Relaxed structures from a DFT study of Sc(C2H5)Br2 adsorbed on Al/Sc-terminated Al3Sc(111)

They can include metastable forms and reference structures, such as a clean host or a free molecule. Learned potentials proposed many of the starting structures, and made any amorphous part.

A slab (Al48Br2C2H5Sc17), relaxed in rev-vdW-DF2 with the first 32 atoms held:
74
Lattice="11.5808 0 0 -5.7904 10.0292 0 0 0 25" pbc="T T F"
Sc 0 0 6
Al 2.895 0 6
Sc 5.79 0 6
Al 8.686 0 6
Al -1.448 2.507 6
Al 1.448 2.507 6
Al 4.343 2.507 6
Al 7.238 2.507 6
Sc -2.895 5.015 6
Al 0 5.015 6
Sc 2.895 5.015 6
Al 5.79 5.015 6
Al -4.343 7.522 6
Al -1.448 7.522 6
Al 1.448 7.522 6
Al 4.343 7.522 6
Al 1.448 0.836 8.364
Al 4.343 0.836 8.364
Al 7.238 0.836 8.364
Al 10.133 0.836 8.364
Sc 0 3.343 8.364
Al 2.895 3.343 8.364
Sc 5.79 3.343 8.364
Al 8.686 3.343 8.364
Al -1.448 5.85 8.364
Al 1.448 5.85 8.364
Al 4.343 5.85 8.364
Al 7.238 5.85 8.364
Sc -2.895 8.358 8.364
Al 0 8.358 8.364
Sc 2.895 8.358 8.364
Al 5.79 8.358 8.364
Sc 2.889 1.672 10.704
Sc 8.679 1.683 10.699
Sc -0.014 6.681 10.691
Sc 5.793 6.685 10.695
Al 0.006 1.696 10.798
Al 5.774 1.692 10.817
Al -1.424 4.157 10.758
Al 1.437 4.16 10.803
Al 4.343 4.163 10.81
Al 7.19 4.157 10.768
Al -2.904 6.729 10.766
Al 2.903 6.687 10.752
Al -4.325 9.194 10.794
Al -1.474 9.196 10.809
Al 1.445 9.208 10.751
Al 4.326 9.187 10.773
Al 1.46 7.541 12.951
Al 8.709 0.012 13.094
Sc 8.671 5.009 13.052
Al 4.372 7.534 13.104
Al -1.437 2.54 13.201
Al 1.444 2.517 13.25
Al 7.216 2.546 13.201
Al -0.06 4.968 13.168
Al 5.801 4.978 13.191
Al -4.31 7.524 13.195
Al -1.507 7.495 13.187
Al -2.896 10.014 13.237
Sc 5.779 10.022 13.229
Al 4.346 2.522 13.256
Sc 2.881 5.077 13.314
Sc 0.047 9.993 13.323
Sc 2.71 8.251 15.436
H -5.327 9.23 15.429
H 11.121 0.78 15.452
Br 2.607 5.653 15.987
Br 0.448 9.534 15.996
C 5.609 9.904 16.042
C 4.373 9.172 16.534
H 0.494 0.256 16.828
H 4.672 8.299 17.155
H 3.78 9.834 17.203

A slab (Al48Br2C2H5Sc17), relaxed in rev-vdW-DF2 with the first 32 atoms held:
74
Lattice="11.5808 0 0 -5.7904 10.0292 0 0 0 25" pbc="T T F"
Sc 0 0 6
Al 2.895 0 6
Sc 5.79 0 6
Al 8.686 0 6
Al -1.448 2.507 6
Al 1.448 2.507 6
Al 4.343 2.507 6
Al 7.238 2.507 6
Sc -2.895 5.015 6
Al 0 5.015 6
Sc 2.895 5.015 6
Al 5.79 5.015 6
Al -4.343 7.522 6
Al -1.448 7.522 6
Al 1.448 7.522 6
Al 4.343 7.522 6
Al 1.448 0.836 8.364
Al 4.343 0.836 8.364
Al 7.238 0.836 8.364
Al 10.133 0.836 8.364
Sc 0 3.343 8.364
Al 2.895 3.343 8.364
Sc 5.79 3.343 8.364
Al 8.686 3.343 8.364
Al -1.448 5.85 8.364
Al 1.448 5.85 8.364
Al 4.343 5.85 8.364
Al 7.238 5.85 8.364
Sc -2.895 8.358 8.364
Al 0 8.358 8.364
Sc 2.895 8.358 8.364
Al 5.79 8.358 8.364
Sc 2.891 1.672 10.686
Sc 8.689 1.679 10.679
Sc -0.006 6.69 10.686
Sc 5.782 6.686 10.709
Al 0.002 1.702 10.847
Al 5.79 1.716 10.762
Al -1.431 4.177 10.844
Al 4.326 4.166 10.77
Al 7.257 4.17 10.77
Al -2.886 6.689 10.795
Al 2.871 6.691 10.775
Al -4.34 9.205 10.789
Al -1.486 9.173 10.762
Al 1.482 9.173 10.761
Al 4.337 9.217 10.768
Al 1.43 4.174 10.855
Al 5.798 4.825 12.974
Al -4.227 7.593 13.05
Al 4.176 7.632 12.984
Sc -0.002 10.024 13.041
Al 8.631 0.015 13.182
Al -1.429 2.534 13.245
Al 4.354 2.472 13.2
Al 7.233 2.452 13.196
Al -1.424 7.548 13.205
Al 1.415 7.549 13.223
Al -2.864 10.027 13.186
Al 1.451 2.533 13.271
Al 0.013 5.012 13.275
Sc 3.015 5.077 13.332
Sc 5.789 9.965 13.336
Sc 8.614 5.049 13.356
Sc 5.593 6.594 15.174
H 2.891 4.721 15.54
C 3.817 5.31 15.748
Br 5.818 9.19 15.944
Br 7.81 5.349 15.984
H 4.516 4.543 16.148
H 2.678 7.015 16.517
C 3.486 6.34 16.836
H 4.34 7.009 17.105
H 3.204 5.881 17.798

A slab (Al48Br2C2H5Sc17), relaxed in rev-vdW-DF2 with the first 32 atoms held:
74
Lattice="11.5808 0 0 -5.7904 10.0292 0 0 0 25" pbc="T T F"
Sc 0 0 6
Al 2.895 0 6
Sc 5.79 0 6
Al 8.686 0 6
Al -1.448 2.507 6
Al 1.448 2.507 6
Al 4.343 2.507 6
Al 7.238 2.507 6
Sc -2.895 5.015 6
Al 0 5.015 6
Sc 2.895 5.015 6
Al 5.79 5.015 6
Al -4.343 7.522 6
Al -1.448 7.522 6
Al 1.448 7.522 6
Al 4.343 7.522 6
Al 1.448 0.836 8.364
Al 4.343 0.836 8.364
Al 7.238 0.836 8.364
Al 10.133 0.836 8.364
Sc 0 3.343 8.364
Al 2.895 3.343 8.364
Sc 5.79 3.343 8.364
Al 8.686 3.343 8.364
Al -1.448 5.85 8.364
Al 1.448 5.85 8.364
Al 4.343 5.85 8.364
Al 7.238 5.85 8.364
Sc -2.895 8.358 8.364
Al 0 8.358 8.364
Sc 2.895 8.358 8.364
Al 5.79 8.358 8.364
Al -0.003 1.667 10.747
Sc 2.895 1.674 10.698
Sc 8.665 1.659 10.679
Al -1.461 4.189 10.737
Sc -0.002 6.712 10.675
Sc 5.789 6.686 10.713
Al 5.781 1.72 10.772
Al 1.445 4.183 10.75
Al 4.359 4.188 10.813
Al 7.213 4.18 10.834
Al -2.91 6.706 10.84
Al 2.911 6.705 10.807
Al -4.343 9.176 10.822
Al -1.5 9.174 10.777
Al 1.473 9.176 10.757
Al 4.334 9.169 10.81
Al 10.109 2.512 12.948
Al 1.417 2.516 13.03
Al -0.015 5.054 12.963
Sc -0.015 10.028 13.056
Al 4.382 2.506 13.185
Al 7.193 2.484 13.209
Al -1.459 7.553 13.235
Al 1.455 7.577 13.169
Al -2.888 9.998 13.205
Al 2.839 9.985 13.167
Sc -0.018 0.069 13.336
Sc 2.834 4.984 13.327
Al 5.79 4.995 13.278
Al -4.333 7.526 13.296
Al 4.335 7.524 13.273
Sc -2.808 4.953 13.373
Sc -0.259 3.507 15.29
H 8.355 4.937 15.586
C -2.26 4.423 15.806
Br -0.285 0.928 15.989
Br 2.127 4.629 15.96
H 8.997 3.44 16.215
H -1.384 6.276 16.572
C -1.534 5.233 16.888
H -0.508 4.857 17.135
H -2.05 5.226 17.862

A slab (Al48Br2C2H5Sc17), relaxed in rev-vdW-DF2 with the first 32 atoms held:
74
Lattice="11.5808 0 0 -5.7904 10.0292 0 0 0 25" pbc="T T F"
Sc 0 0 6
Al 2.895 0 6
Sc 5.79 0 6
Al 8.686 0 6
Al -1.448 2.507 6
Al 1.448 2.507 6
Al 4.343 2.507 6
Al 7.238 2.507 6
Sc -2.895 5.015 6
Al 0 5.015 6
Sc 2.895 5.015 6
Al 5.79 5.015 6
Al -4.343 7.522 6
Al -1.448 7.522 6
Al 1.448 7.522 6
Al 4.343 7.522 6
Al 1.448 0.836 8.364
Al 4.343 0.836 8.364
Al 7.238 0.836 8.364
Al 10.133 0.836 8.364
Sc 0 3.343 8.364
Al 2.895 3.343 8.364
Sc 5.79 3.343 8.364
Al 8.686 3.343 8.364
Al -1.448 5.85 8.364
Al 1.448 5.85 8.364
Al 4.343 5.85 8.364
Al 7.238 5.85 8.364
Sc -2.895 8.358 8.364
Al 0 8.358 8.364
Sc 2.895 8.358 8.364
Al 5.79 8.358 8.364
Sc 2.892 1.679 10.707
Sc 8.682 1.665 10.68
Sc -0.006 6.69 10.68
Sc 5.788 6.689 10.691
Al -0.023 1.662 10.771
Al 5.808 1.661 10.768
Al -1.417 4.159 10.758
Al 1.433 4.197 10.772
Al 4.348 4.201 10.772
Al 7.195 4.156 10.764
Al -2.9 6.73 10.762
Al -4.354 9.186 10.793
Al -1.448 9.184 10.792
Al 1.459 9.18 10.839
Al 2.893 6.703 10.854
Al 4.32 9.177 10.852
Al 1.274 2.594 12.979
Al 4.514 2.599 12.978
Sc 8.677 5.019 13.041
Al -2.903 9.895 13.051
Al 7.284 2.536 13.198
Al 10.093 2.552 13.18
Al -0.056 5.024 13.193
Al 5.811 5.028 13.23
Al -4.331 7.504 13.2
Al -1.463 7.482 13.193
Al 2.885 9.999 13.245
Sc 5.727 0.036 13.341
Sc 2.885 4.88 13.334
Al 1.456 7.513 13.253
Al 4.323 7.506 13.293
Sc 0.058 0.044 13.352
Sc 2.909 1.894 15.174
H 2.635 5.171 15.541
C 2.685 4.075 15.749
Br 5.05 0.408 15.946
Br 0.728 0.588 15.985
H 1.67 3.847 16.143
H 4.724 4.228 16.53
C 3.739 3.849 16.84
H 3.906 2.773 17.096
H 3.471 4.308 17.806

A slab (Al48Br2C2H5Sc17), relaxed in rev-vdW-DF2 with the first 32 atoms held:
74
Lattice="11.5808 0 0 -5.7904 10.0292 0 0 0 25" pbc="T T F"
Sc 0 0 6
Al 2.895 0 6
Sc 5.79 0 6
Al 8.686 0 6
Al -1.448 2.507 6
Al 1.448 2.507 6
Al 4.343 2.507 6
Al 7.238 2.507 6
Sc -2.895 5.015 6
Al 0 5.015 6
Sc 2.895 5.015 6
Al 5.79 5.015 6
Al -4.343 7.522 6
Al -1.448 7.522 6
Al 1.448 7.522 6
Al 4.343 7.522 6
Al 1.448 0.836 8.364
Al 4.343 0.836 8.364
Al 7.238 0.836 8.364
Al 10.133 0.836 8.364
Sc 0 3.343 8.364
Al 2.895 3.343 8.364
Sc 5.79 3.343 8.364
Al 8.686 3.343 8.364
Al -1.448 5.85 8.364
Al 1.448 5.85 8.364
Al 4.343 5.85 8.364
Al 7.238 5.85 8.364
Sc -2.895 8.358 8.364
Al 0 8.358 8.364
Sc 2.895 8.358 8.364
Al 5.79 8.358 8.364
Sc 2.893 1.671 10.688
Sc 8.678 1.671 10.678
Sc -0.007 6.692 10.692
Sc 5.785 6.688 10.686
Al 0.008 1.666 10.774
Al 5.779 1.685 10.787
Al -1.455 4.195 10.771
Al 1.406 4.159 10.76
Al 4.372 4.161 10.757
Al 7.22 4.177 10.802
Al -2.904 6.706 10.837
Al 2.891 6.73 10.761
Al -4.339 9.186 10.829
Al -1.475 9.183 10.824
Al 1.446 9.184 10.784
Al 4.332 9.184 10.804
Al -1.34 2.576 12.979
Sc 2.896 5.018 13.042
Al 7.131 2.532 13.102
Al 2.856 9.928 13.098
Al 1.472 2.55 13.191
Al 4.326 2.543 13.191
Al 0.038 5.008 13.182
Al 5.747 5.005 13.188
Al -4.338 7.537 13.24
Al -1.478 7.523 13.24
Al 1.46 7.506 13.199
Al 4.323 7.491 13.202
Al -2.92 10.003 13.223
Sc 5.798 0.007 13.256
Sc 11.517 0.042 13.335
Sc 8.689 4.946 13.329
H 5.255 0.756 15.43
Sc 8.829 1.762 15.35
H 0.39 9.203 15.439
C 5.927 0.091 16.024
Br 11.07 0.478 15.995
Br 8.864 4.344 15.991
C 7.177 0.826 16.464
H -0.511 9.747 16.838
H 7.802 0.169 17.107
H 6.906 1.707 17.085
